Relaxed structures from a DFT study of B on Si's site next to Sn on Si's site in Si (Fd-3m)

They can include metastable forms and reference structures, such as a clean host or a free molecule. Learned potentials proposed many of the starting structures, and made any amorphous part.

A periodic cell (BSi254Sn, charge -1), relaxed in HSE06:
256
Lattice="-10.8781 10.8781 10.8781 10.8781 -10.8781 10.8781 10.8781 10.8781 -10.8781" pbc="T T T"
Si 9.519 9.52 -9.52
Si 8.159 10.879 -8.159
Si 6.799 9.517 -6.799
Si 12.236 9.517 -6.799
Si 10.876 5.439 -5.438
Si 8.158 8.157 -5.438
Si 5.446 10.879 -5.434
Si 14.954 4.094 -4.068
Si 6.793 6.793 -4.085
Si 12.236 6.801 -4.076
Si 9.52 9.517 -4.076
Si 6.813 12.235 -4.068
Si 4.085 14.957 -4.079
Si 16.316 2.725 -2.717
Si 8.156 5.437 -2.724
Si 13.599 5.46 -2.7
Si 5.432 8.156 -2.731
Si 10.881 8.162 -2.715
Si 2.72 10.878 -2.72
Si 8.179 10.88 -2.7
Si 5.444 13.597 -2.717
Si 2.72 16.311 -2.713
Si 14.956 1.362 -1.359
Si 6.794 4.075 -1.369
Si 12.236 4.069 -1.374
Si 4.076 6.788 -1.374
Si 9.516 6.797 -1.365
Si 1.358 9.518 -1.36
Si 6.788 9.517 -1.374
Si 4.081 12.237 -1.359
Si 1.361 14.953 -1.355
Si 1.358 4.094 -1.35
Si 16.313 0.001 0.004
Si 2.719 2.72 -0.003
Si 8.156 2.719 -0.005
Si 13.597 2.723 0
Si 5.438 5.437 -0.005
Si 10.881 5.424 -0.02
Si -0.003 5.45 0.007
Si 2.72 8.153 -0.007
Si 8.143 8.162 -0.02
Si -0.003 10.877 0.001
Si 5.442 10.878 0
Si 2.72 13.594 0.004
Si 0 16.318 -0.001
Si 12.235 6.787 1.327
Si 9.506 9.516 1.327
Si 9.524 -1.36 1.364
Si 14.954 -1.361 1.363
Si 1.357 1.364 1.359
Si 6.797 1.359 1.358
Si 12.235 1.361 1.356
Si 17.675 1.362 1.36
Si 4.078 4.078 1.357
Si 9.518 4.079 1.354
Si 14.954 4.087 1.363
Si 1.359 6.805 1.364
Si 6.798 6.799 1.354
Si 4.08 9.516 1.356
Si 1.358 12.235 1.363
Si 6.806 12.235 1.363
Si 4.081 14.956 1.36
Si 1.36 17.678 1.358
Si 10.827 8.108 2.644
Si 10.881 -2.723 2.721
Si 16.316 -2.721 2.72
Si 2.717 -0.002 2.718
Si 8.159 0 2.719
Si 13.595 0.001 2.721
Si -0.006 2.727 2.718
Si 5.434 2.716 2.719
Si 10.878 2.722 2.717
Si 16.317 2.723 2.72
Si 2.719 5.44 2.719
Si 8.152 5.433 2.719
Si 13.596 5.452 2.721
Si -0.004 8.162 2.721
Si 5.44 8.159 2.717
Si 2.72 10.876 2.721
Si 8.171 10.877 2.721
Si -0.003 13.597 2.72
Si 5.442 13.598 2.719
Si 2.72 16.318 2.72
Si -0.003 19.035 2.72
Si 4.075 -4.073 4.08
Si 9.52 -4.082 4.081
Si 6.799 -1.36 4.08
Si 12.236 -1.36 4.081
Si -1.354 1.356 4.08
Si 4.076 1.357 4.08
Si 9.519 1.361 4.078
Si 14.961 1.361 4.081
Si -4.066 4.069 4.08
Si 1.359 4.08 4.08
Si 6.793 4.074 4.077
Si 12.241 4.082 4.076
Si -1.364 6.801 4.081
Si 4.08 6.8 4.078
Si 9.513 6.794 4.072
Si 1.359 9.517 4.081
Si 6.801 9.522 4.076
Si -1.367 12.236 4.076
Si 4.08 12.242 4.081
Si 1.358 14.958 4.079
Si -1.365 17.673 4.078
Si 5.432 -5.428 5.441
Si 2.717 -2.716 5.442
Si 8.158 -2.721 5.44
Si 13.596 -2.723 5.435
Si 0.003 -0.001 5.442
Si 5.438 -0.001 5.441
Si 10.875 0 5.441
Si -2.709 2.713 5.441
Si 2.718 2.719 5.441
Si 8.159 2.72 5.439
Si 13.599 2.722 5.439
Si -5.42 5.424 5.436
Si -0.002 5.439 5.44
Si 5.439 5.44 5.438
Si 10.882 5.443 5.435
Si -2.725 8.162 5.436
Si 2.719 8.156 5.441
Si 8.162 8.163 5.435
Si -0.004 10.877 5.435
Si 5.44 10.88 5.439
Si -2.73 13.595 5.434
Si 2.72 13.605 5.444
Si 9.516 -6.793 6.801
Si 6.793 -4.073 6.805
Si 12.236 -4.082 6.797
Si 4.076 -1.356 6.805
Si 9.514 -1.359 6.803
Si 14.953 -1.36 6.793
Si 1.363 1.357 6.805
Si 6.799 1.361 6.799
Si 12.238 1.361 6.798
Si -1.354 4.074 6.805
Si 4.08 4.08 6.799
Si 9.521 4.083 6.795
Si -4.074 6.797 6.801
Si 1.36 6.795 6.803
Si 6.802 6.802 6.795
Si 12.245 6.794 6.804
Si -6.767 9.516 6.811
Si -1.363 9.517 6.797
Si 4.08 9.52 6.798
Si 9.513 9.526 6.804
Si -4.116 12.228 6.762
Si 1.359 12.234 6.793
Si 6.798 12.244 6.799
Si -1.366 14.952 6.793
Si 13.599 -5.458 8.138
Si -2.739 10.88 8.137
Si -5.444 13.593 8.145
Si -0.003 13.591 8.148
Si 10.881 -8.139 8.174
Si 8.156 -5.435 8.16
Si 5.435 -2.714 8.168
Si 10.876 -2.721 8.159
Si 2.721 0.002 8.171
Si 8.15 -0.001 8.166
Si 0.004 2.716 8.168
Si 5.439 2.72 8.158
Si 10.878 2.72 8.158
Si -2.715 5.437 8.16
Si 2.718 5.431 8.166
Si 8.16 5.441 8.156
Si -5.42 8.162 8.174
Si -0.002 8.157 8.159
Si 5.439 8.159 8.158
Si 10.882 8.163 8.154
Si 2.719 10.879 8.158
Si 8.152 10.879 8.165
Si 9.518 -9.512 9.518
Si 6.794 -6.79 9.523
Si 9.512 -4.073 9.523
Si 1.359 -1.36 9.531
Si 6.783 -1.35 9.533
Si 4.086 1.367 9.527
Si 9.517 1.361 9.517
Si -4.071 4.075 9.523
Si 1.369 4.064 9.533
Si 6.801 4.082 9.516
Si -6.794 6.799 9.518
Si -1.354 6.793 9.523
Si 4.08 6.799 9.517
Si 9.521 6.802 9.514
Si -9.515 9.522 9.515
Si -4.065 9.517 9.529
Si 1.359 9.518 9.518
Si 6.793 9.52 9.523
Si -6.803 12.235 9.51
Si -1.372 12.235 9.504
Si 4.069 -4.042 9.554
Si -1.323 1.35 9.554
Si 10.878 -10.876 10.876
Si 8.156 -8.153 10.879
Si 5.434 -5.426 10.883
Si 2.734 -2.656 10.935
Si 8.149 -2.715 10.881
Si 0.063 0.015 10.935
Si 5.413 -0.008 10.903
Si -2.707 2.715 10.883
Si 2.711 2.695 10.903
Si 8.158 2.72 10.878
Si -5.434 5.437 10.879
Si 0.004 5.43 10.881
Si 5.439 5.439 10.878
Si -8.157 8.159 10.876
Si -2.709 8.156 10.885
Si 2.718 8.157 10.879
Si 8.159 8.159 10.877
Si -5.44 10.878 10.875
Si -0.006 10.879 10.871
Si 9.507 -6.784 12.24
Si 6.763 -4.042 12.248
Si 9.511 -1.356 12.24
Si 6.79 1.367 12.231
Si -1.323 4.044 12.248
Si 4.086 4.071 12.231
Si 9.517 4.08 12.236
Si -4.065 6.788 12.24
Si 1.363 6.792 12.24
Si 6.799 6.799 12.236
Si -6.795 9.516 12.237
Si 3.96 -1.18 12.357
Si 1.539 1.241 12.357
B 2.834 0.115 13.483
Si 8.139 -5.418 13.596
Si 5.382 -2.656 13.583
Si 8.145 0.002 13.595
Si 0.063 2.663 13.583
Si 5.413 2.695 13.605
Si -2.699 5.42 13.596
Si 2.721 5.426 13.595
Si 8.15 5.432 13.599
Si -5.433 8.153 13.596
Sn 1.517 -1.202 14.799
Si 3.96 1.241 14.778
Si 6.783 4.064 14.948
Si 4.111 -4.091 14.96
Si 6.785 -1.36 14.957
Si -1.372 1.392 14.96
Si -4.09 4.094 14.959
Si 1.359 4.066 14.957
Si 4.076 6.792 14.954
Si 5.382 0.015 16.254
Si -2.735 2.74 16.314
Si 2.734 2.663 16.254
Si 0.003 5.434 16.314
Si 5.435 5.429 16.312
Si 2.794 -2.77 16.367
Si -0.051 0.075 16.367
Si 4.068 4.044 17.64
Si 1.356 1.392 17.689
Si 2.717 -0.002 19.023

A periodic cell (BSi254Sn, charge -1), relaxed in DD-r2SCAN (8.5% exact exchange):
256
Lattice="-10.8755 10.8755 10.8755 10.8755 -10.8755 10.8755 10.8755 10.8755 -10.8755" pbc="T T T"
Si 9.517 9.517 -9.517
Si 10.873 8.155 -8.157
Si 8.157 10.876 -8.157
Si 6.797 9.515 -6.797
Si 12.233 9.515 -6.797
Si 10.874 5.438 -5.437
Si 8.156 8.156 -5.437
Si 5.444 10.877 -5.432
Si 14.951 4.093 -4.067
Si 6.792 6.792 -4.084
Si 12.233 6.799 -4.075
Si 9.517 9.515 -4.075
Si 6.811 12.233 -4.067
Si 4.084 14.954 -4.078
Si 16.312 2.724 -2.716
Si 8.154 5.436 -2.723
Si 13.596 5.458 -2.7
Si 5.431 8.155 -2.73
Si 10.878 8.16 -2.714
Si 2.719 10.876 -2.719
Si 8.177 10.878 -2.7
Si 5.443 13.594 -2.716
Si 2.719 16.307 -2.712
Si 14.953 1.362 -1.358
Si 6.792 4.074 -1.368
Si 12.233 4.068 -1.374
Si 4.075 6.786 -1.374
Si 9.513 6.795 -1.365
Si 1.358 9.516 -1.36
Si 6.787 9.515 -1.374
Si 4.08 12.234 -1.358
Si 1.361 14.949 -1.355
Si 1.358 4.093 -1.349
Si 0 0.002 -0.002
Si 16.309 0.001 0.004
Si 2.718 2.719 -0.003
Si 8.154 2.718 -0.005
Si 13.594 2.722 0
Si -0.003 5.449 0.007
Si 5.436 5.436 -0.005
Si 10.878 5.423 -0.02
Si 2.72 8.151 -0.007
Si 8.141 8.16 -0.02
Si -0.002 10.875 0.001
Si 5.441 10.876 0
Si 2.719 13.591 0.004
Si 0 16.314 -0.001
Si 12.232 6.785 1.327
Si 9.504 9.514 1.327
Si 9.522 -1.36 1.364
Si 14.951 -1.36 1.362
Si 1.357 1.363 1.359
Si 6.796 1.359 1.357
Si 12.232 1.36 1.356
Si 17.671 1.362 1.36
Si 4.077 4.077 1.357
Si 9.515 4.078 1.354
Si 14.95 4.086 1.362
Si 1.358 6.803 1.364
Si 6.797 6.797 1.354
Si 4.079 9.514 1.356
Si 1.358 12.232 1.362
Si 6.805 12.232 1.362
Si 4.08 14.953 1.36
Si 1.36 17.674 1.358
Si 10.824 8.106 2.643
Si 10.879 -2.722 2.72
Si 16.312 -2.721 2.72
Si 2.717 -0.002 2.718
Si 8.157 0 2.718
Si 13.592 0.001 2.721
Si -0.006 2.726 2.718
Si 5.433 2.715 2.718
Si 10.875 2.721 2.717
Si 16.313 2.722 2.719
Si 2.718 5.439 2.718
Si 8.15 5.432 2.718
Si 13.593 5.451 2.72
Si -0.003 8.161 2.72
Si 5.439 8.157 2.717
Si 2.72 10.874 2.721
Si 8.169 10.874 2.72
Si -0.002 13.594 2.72
Si 5.441 13.595 2.719
Si 2.719 16.314 2.719
Si 4.074 -4.072 4.079
Si 9.517 -4.081 4.08
Si 6.797 -1.359 4.079
Si 12.233 -1.36 4.08
Si -1.354 1.356 4.079
Si 4.075 1.357 4.079
Si 9.517 1.361 4.077
Si 14.957 1.36 4.081
Si -4.065 4.068 4.08
Si 1.359 4.079 4.079
Si 6.792 4.074 4.076
Si 12.238 4.081 4.075
Si -1.363 6.799 4.08
Si 4.079 6.798 4.077
Si 9.511 6.792 4.071
Si 1.359 9.515 4.08
Si 6.8 9.52 4.075
Si -1.366 12.233 4.075
Si 4.079 12.239 4.081
Si 1.358 14.955 4.078
Si -1.364 17.669 4.077
Si 5.431 -5.427 5.44
Si 2.717 -2.715 5.441
Si 8.156 -2.72 5.439
Si 13.593 -2.722 5.434
Si 0.003 -0.001 5.441
Si 5.437 -0.001 5.44
Si 10.873 0 5.44
Si -2.708 2.712 5.44
Si 2.718 2.718 5.44
Si 8.157 2.72 5.437
Si 13.596 2.721 5.438
Si -5.418 5.423 5.435
Si -0.002 5.438 5.439
Si 5.438 5.439 5.437
Si 10.879 5.442 5.434
Si -2.724 8.16 5.434
Si 2.718 8.155 5.44
Si 8.16 8.161 5.434
Si -0.003 10.874 5.434
Si 5.439 10.878 5.438
Si -2.729 13.592 5.433
Si 2.72 13.601 5.443
Si 9.514 -6.791 6.799
Si 6.792 -4.072 6.803
Si 12.233 -4.081 6.795
Si 4.076 -1.356 6.803
Si 9.511 -1.358 6.801
Si 14.949 -1.36 6.791
Si 1.363 1.357 6.803
Si 6.798 1.361 6.798
Si 12.236 1.361 6.796
Si -1.354 4.074 6.803
Si 4.079 4.08 6.798
Si 9.519 4.082 6.794
Si -4.073 6.795 6.799
Si 1.36 6.793 6.801
Si 6.801 6.801 6.794
Si 12.242 6.792 6.802
Si -6.765 9.514 6.809
Si -1.363 9.515 6.795
Si 4.079 9.517 6.796
Si 9.511 9.524 6.802
Si -4.114 12.225 6.761
Si 1.358 12.231 6.791
Si 6.797 12.241 6.798
Si -1.366 14.949 6.791
Si 13.596 -5.456 8.136
Si -2.738 10.878 8.136
Si -5.443 13.59 8.144
Si -0.003 13.588 8.146
Si 10.878 -8.137 8.172
Si 8.154 -5.433 8.159
Si 5.434 -2.714 8.166
Si 10.874 -2.72 8.157
Si 2.721 0.003 8.169
Si 8.149 -0.001 8.164
Si 0.005 2.716 8.166
Si 5.438 2.719 8.156
Si 10.876 2.72 8.156
Si -2.715 5.436 8.159
Si 2.717 5.43 8.164
Si 8.158 5.44 8.155
Si -5.418 8.16 8.172
Si -0.002 8.156 8.157
Si 5.438 8.157 8.156
Si 10.879 8.161 8.153
Si 2.718 10.876 8.156
Si 8.15 10.877 8.163
Si 9.515 -9.51 9.516
Si 6.792 -6.788 9.521
Si 9.51 -4.072 9.521
Si 1.359 -1.359 9.529
Si 6.782 -1.35 9.531
Si 4.085 1.366 9.524
Si 9.515 1.361 9.515
Si -4.07 4.074 9.521
Si 1.368 4.064 9.531
Si 6.799 4.081 9.514
Si -6.792 6.797 9.516
Si -1.354 6.792 9.521
Si 4.079 6.797 9.515
Si 9.519 6.801 9.512
Si -9.513 9.52 9.513
Si -4.065 9.515 9.526
Si 1.359 9.515 9.516
Si 6.792 9.518 9.521
Si -6.801 12.232 9.508
Si -1.371 12.233 9.502
Si 4.068 -4.042 9.551
Si -1.324 1.35 9.551
Si 8.154 -8.151 10.877
Si 5.433 -5.425 10.88
Si 2.733 -2.656 10.931
Si 8.147 -2.714 10.879
Si 0.062 0.015 10.931
Si 5.413 -0.007 10.9
Si -2.706 2.715 10.88
Si 2.711 2.694 10.9
Si 8.157 2.719 10.875
Si -5.433 5.436 10.877
Si 0.005 5.429 10.879
Si 5.438 5.438 10.875
Si -8.155 8.157 10.874
Si -2.708 8.155 10.882
Si 2.718 8.155 10.876
Si 8.157 8.157 10.875
Si -5.438 10.876 10.872
Si -0.006 10.877 10.869
Si 9.505 -6.783 12.238
Si 6.762 -4.042 12.245
Si 9.51 -1.356 12.237
Si 6.789 1.366 12.228
Si -1.324 4.044 12.245
Si 4.085 4.07 12.228
Si 9.515 4.08 12.234
Si -4.065 6.787 12.238
Si 1.363 6.791 12.237
Si 6.798 6.797 12.234
Si -6.794 9.514 12.234
Si 3.96 -1.181 12.353
Si 1.537 1.242 12.353
B 2.833 0.115 13.479
Si 8.137 -5.417 13.593
Si 5.382 -2.656 13.58
Si 8.144 0.002 13.592
Si 0.062 2.663 13.58
Si 5.413 2.694 13.602
Si -2.699 5.419 13.593
Si 2.721 5.426 13.592
Si 8.149 5.43 13.596
Si -5.431 8.151 13.593
Sn 1.515 -1.204 14.798
Si 3.96 1.242 14.776
Si 6.782 4.064 14.945
Si 4.11 -4.09 14.957
Si 6.784 -1.359 14.954
Si -1.372 1.392 14.957
Si -4.089 4.093 14.955
Si 1.359 4.066 14.954
Si 4.076 6.791 14.95
Si 5.382 0.015 16.251
Si -2.734 2.739 16.31
Si 2.733 2.663 16.251
Si 0.003 5.433 16.31
Si 5.434 5.429 16.308
Si 2.794 -2.769 16.364
Si -0.051 0.076 16.364
Si 4.068 4.044 17.636
Si 1.356 1.392 17.685
Si 2.717 -0.001 19.019

A periodic cell (BSi254Sn, charge -1), relaxed in r2SCAN:
256
Lattice="-10.8885 10.8885 10.8885 10.8885 -10.8885 10.8885 10.8885 10.8885 -10.8885" pbc="T T T"
Si 9.527 9.529 -9.529
Si 10.885 8.164 -8.166
Si 8.166 10.889 -8.166
Si 6.805 9.527 -6.805
Si 12.247 9.526 -6.805
Si 10.886 5.444 -5.443
Si 8.165 8.165 -5.443
Si 5.45 10.89 -5.439
Si 14.968 4.097 -4.072
Si 6.799 6.8 -4.089
Si 12.247 6.807 -4.08
Si 9.528 9.526 -4.08
Si 6.818 12.247 -4.072
Si 4.088 14.972 -4.082
Si 16.331 2.728 -2.719
Si 8.163 5.443 -2.726
Si 13.611 5.465 -2.703
Si 5.436 8.164 -2.733
Si 10.891 8.17 -2.717
Si 2.722 10.889 -2.722
Si 8.186 10.891 -2.703
Si 5.449 13.61 -2.719
Si 2.722 16.326 -2.715
Si 14.97 1.363 -1.36
Si 1.359 4.098 -1.351
Si 6.8 4.079 -1.37
Si 12.247 4.073 -1.375
Si 4.08 6.795 -1.375
Si 9.524 6.803 -1.366
Si 1.359 9.528 -1.361
Si 6.794 9.526 -1.375
Si 4.084 12.249 -1.36
Si 1.362 14.967 -1.356
Si 16.328 0.001 0.004
Si 2.721 2.722 -0.003
Si 8.163 2.721 -0.005
Si 13.609 2.725 0
Si 5.442 5.442 -0.005
Si 10.891 5.429 -0.02
Si -0.003 5.455 0.007
Si 2.722 8.161 -0.006
Si 8.15 8.17 -0.02
Si -0.003 10.888 0.001
Si 5.446 10.888 0
Si 2.722 13.607 0.004
Si 0 16.334 0
Si 12.246 6.793 1.329
Si 9.514 9.525 1.329
Si 9.533 -1.362 1.366
Si 14.968 -1.362 1.364
Si 1.358 1.365 1.36
Si 6.803 1.36 1.359
Si 12.246 1.362 1.358
Si 17.692 1.363 1.362
Si 4.081 4.082 1.359
Si 9.526 4.083 1.356
Si 14.968 4.091 1.364
Si 1.359 6.812 1.366
Si 6.804 6.805 1.356
Si 4.083 9.525 1.358
Si 1.359 12.247 1.364
Si 6.812 12.247 1.364
Si 4.084 14.971 1.362
Si 1.361 17.695 1.36
Si 10.836 8.115 2.646
Si 10.891 -2.725 2.724
Si 16.331 -2.724 2.723
Si 2.719 -0.002 2.721
Si 8.166 0 2.722
Si 13.608 0.001 2.724
Si -0.006 2.729 2.721
Si 5.439 2.718 2.722
Si 10.888 2.724 2.72
Si 16.332 2.725 2.722
Si 2.721 5.445 2.722
Si 8.159 5.438 2.722
Si 13.608 5.457 2.724
Si -0.004 8.17 2.724
Si 5.445 8.167 2.72
Si 2.722 10.887 2.724
Si 8.178 10.887 2.724
Si -0.003 13.61 2.723
Si 5.446 13.611 2.723
Si 2.722 16.333 2.722
Si 4.078 -4.077 4.084
Si 9.528 -4.086 4.085
Si 6.805 -1.361 4.084
Si 12.247 -1.361 4.085
Si -1.356 1.357 4.084
Si 4.079 1.358 4.084
Si 9.527 1.363 4.082
Si 14.974 1.362 4.086
Si -4.07 4.073 4.085
Si 1.36 4.084 4.084
Si 6.799 4.078 4.081
Si 12.252 4.086 4.08
Si -1.365 6.807 4.085
Si 4.084 6.806 4.082
Si 9.521 6.8 4.076
Si 1.36 9.526 4.085
Si 6.807 9.531 4.08
Si -1.368 12.247 4.08
Si 4.083 12.254 4.086
Si 1.359 14.972 4.084
Si -1.366 17.69 4.082
Si 5.437 -5.433 5.447
Si 2.72 -2.718 5.447
Si 8.165 -2.723 5.446
Si 13.608 -2.725 5.441
Si 0.003 -0.001 5.447
Si 5.443 -0.001 5.446
Si 10.885 0 5.447
Si -2.712 2.716 5.446
Si 2.72 2.722 5.446
Si 8.166 2.723 5.444
Si 13.612 2.724 5.444
Si -5.425 5.429 5.441
Si -0.002 5.444 5.445
Si 5.444 5.445 5.444
Si 10.891 5.448 5.441
Si -2.728 8.17 5.441
Si 2.721 8.164 5.447
Si 8.169 8.171 5.441
Si -0.004 10.887 5.441
Si 5.445 10.891 5.444
Si -2.733 13.608 5.44
Si 2.722 13.618 5.45
Si 9.524 -6.8 6.808
Si 6.799 -4.077 6.811
Si 12.247 -4.086 6.804
Si 4.08 -1.357 6.812
Si 9.522 -1.36 6.81
Si 14.967 -1.362 6.799
Si 1.364 1.359 6.812
Si 6.805 1.363 6.806
Si 12.25 1.363 6.805
Si -1.356 4.078 6.811
Si 4.084 4.085 6.806
Si 9.53 4.087 6.802
Si -4.079 6.803 6.808
Si 1.361 6.801 6.81
Si 6.808 6.809 6.802
Si 12.256 6.8 6.811
Si -6.774 9.525 6.818
Si -1.365 9.526 6.804
Si 4.083 9.529 6.805
Si 9.521 9.535 6.811
Si -4.119 12.24 6.769
Si 1.359 12.246 6.799
Si 6.804 12.256 6.806
Si -1.368 14.967 6.8
Si 13.611 -5.463 8.146
Si -2.742 10.891 8.146
Si 10.891 -8.146 8.182
Si 8.163 -5.44 8.168
Si 5.44 -2.717 8.176
Si 10.886 -2.723 8.167
Si 2.724 0.003 8.179
Si 8.158 -0.001 8.174
Si 0.004 2.719 8.176
Si 5.444 2.723 8.166
Si 10.888 2.723 8.166
Si -2.719 5.442 8.168
Si 2.72 5.437 8.174
Si 8.167 5.447 8.165
Si -5.425 8.17 8.182
Si -0.002 8.165 8.167
Si 5.444 8.167 8.166
Si 10.892 8.171 8.162
Si 2.721 10.889 8.166
Si 8.159 10.89 8.173
Si -5.45 13.606 8.154
Si -0.003 13.604 8.156
Si 9.526 -9.521 9.528
Si 6.8 -6.796 9.532
Si 9.521 -4.077 9.533
Si 1.36 -1.361 9.54
Si 6.789 -1.351 9.542
Si 4.089 1.368 9.536
Si 9.526 1.363 9.527
Si -4.075 4.079 9.532
Si 1.37 4.068 9.542
Si 6.807 4.086 9.525
Si -6.8 6.805 9.528
Si -1.356 6.8 9.533
Si 4.084 6.805 9.527
Si 9.53 6.809 9.524
Si -9.525 9.531 9.525
Si -4.07 9.526 9.538
Si 1.36 9.527 9.527
Si 6.799 9.53 9.533
Si -6.809 12.247 9.52
Si -1.373 12.247 9.514
Si 4.072 -4.047 9.563
Si -1.326 1.351 9.562
Si 10.888 -10.886 10.887
Si 8.163 -8.161 10.89
Si 5.439 -5.431 10.893
Si 2.735 -2.659 10.944
Si 8.156 -2.717 10.892
Si 0.062 0.015 10.944
Si 5.419 -0.007 10.913
Si -2.71 2.718 10.893
Si 2.714 2.698 10.913
Si 8.166 2.723 10.888
Si -5.44 5.442 10.89
Si 0.004 5.435 10.892
Si 5.444 5.445 10.888
Si -8.165 8.167 10.887
Si -2.712 8.164 10.895
Si 2.72 8.165 10.889
Si 8.166 8.167 10.888
Si -5.445 10.889 10.885
Si -0.006 10.89 10.882
Si 6.796 1.368 12.243
Si 4.089 4.075 12.243
Si 9.526 4.084 12.248
Si 6.805 6.805 12.248
Si -6.802 9.525 12.249
Si 9.516 -6.791 12.252
Si 6.769 -4.047 12.26
Si 9.52 -1.357 12.252
Si -1.326 4.048 12.26
Si -4.07 6.795 12.252
Si 1.364 6.799 12.252
Si 3.964 -1.182 12.367
Si 1.538 1.243 12.368
B 2.837 0.117 13.494
Si 8.147 -5.424 13.609
Si 5.387 -2.659 13.596
Si 8.153 0.003 13.608
Si 0.062 2.667 13.596
Si 5.419 2.698 13.618
Si -2.703 5.426 13.609
Si 2.723 5.432 13.609
Si 8.158 5.437 13.612
Si -5.438 8.161 13.609
Sn 1.516 -1.205 14.816
Si 3.964 1.243 14.793
Si 4.115 -4.095 14.975
Si 6.791 -1.361 14.972
Si -1.374 1.394 14.975
Si -4.094 4.098 14.973
Si 1.36 4.071 14.972
Si 6.789 4.069 14.963
Si 4.08 6.799 14.968
Si 5.388 0.015 16.27
Si -2.738 2.742 16.33
Si 2.736 2.667 16.27
Si 0.002 5.44 16.33
Si 5.44 5.435 16.328
Si 2.798 -2.774 16.385
Si -0.053 0.077 16.385
Si 1.357 1.394 17.706
Si 4.072 4.048 17.658
Si 2.72 -0.001 19.042
